Computed properties of TiPtPd2 (Cmcm)

TiPtPd2 was modelled from TiPtNi2 (Cmcm; itself a constructed crystal) by replacing Ni by Pd.

The geometry is from r2SCAN (our DFT code, 500 eV cutoff) under symmetry constraints. Values from PBEsol (our DFT code) follow a separate relaxation.

Computing times, on virtual CPUs of a shared Intel Xeon server
Method | k-points | One run
r2SCAN (our DFT code) | 8×8×9 | 2.6 min on 1 CPU
PBEsol (our DFT code) | 8×8×9 | 2 min on 1 CPU
LAK (VASP) | 8×8×9 | not given
HSE06 (our DFT code) | 7×7×7 | 2 min on 8 CPUs
One run is the wall time to compute the 8-atom cell from scratch, at fixed geometry with those k-points, plus any analysis of its bands, orbitals and charges, which differs between methods.

The resistivity is only the part that phonons cause in a perfect, ordered crystal, by the Boltzmann equation with harmonic phonons and no thermal expansion. In tests, half of 74 compounds measured 1.1 to 2 times r2SCAN's value, or 1.2 to 2.1 times PBEsol's, in part from their defects. A quarter measured more, carbides often several times as much, and a few about a third less than was computed. Spin-orbit coupling is left out, and can matter with Pt: in tests with Ta, W, Re, Ir and Pt, leaving it out put the resistivity 4 to 36% low. The mean over directions is the inverse of the mean conductivity, and is near a polycrystal's value.

The crystal is orthorhombic (Cmcm). Its primitive cell in extended XYZ format, in Å:
8
Lattice="2.7532 -4.8207 0 2.7532 4.8207 0 0 0 4.48" pbc="T T T"
Ti 2.753 -3.169 3.36
Ti 2.753 3.169 1.12
Pd 1.369 -0.782 3.36
Pd 4.138 0.782 1.12
Pd 1.369 0.782 1.12
Pd 4.138 -0.782 3.36
Pt 2.753 1.635 3.36
Pt 2.753 -1.635 1.12

Method | Formation energy (eV/atom) | Volume per atom (Å³) | Resistivity from phonons at 300 K (mean over directions), in μΩ cm | Bulk modulus (GPa)
r2SCAN | −0.767 | 14.87 | 26.5 | n/a
PBEsol | −0.759 | 14.58 | 27.3 | 225

It has no band gap in r2SCAN, and the states at the Fermi level are mainly Ti d and Pd d. It has none in HSE06 either.

At 0 K, r2SCAN finds no imaginary vibration in a supercell of 96 atoms.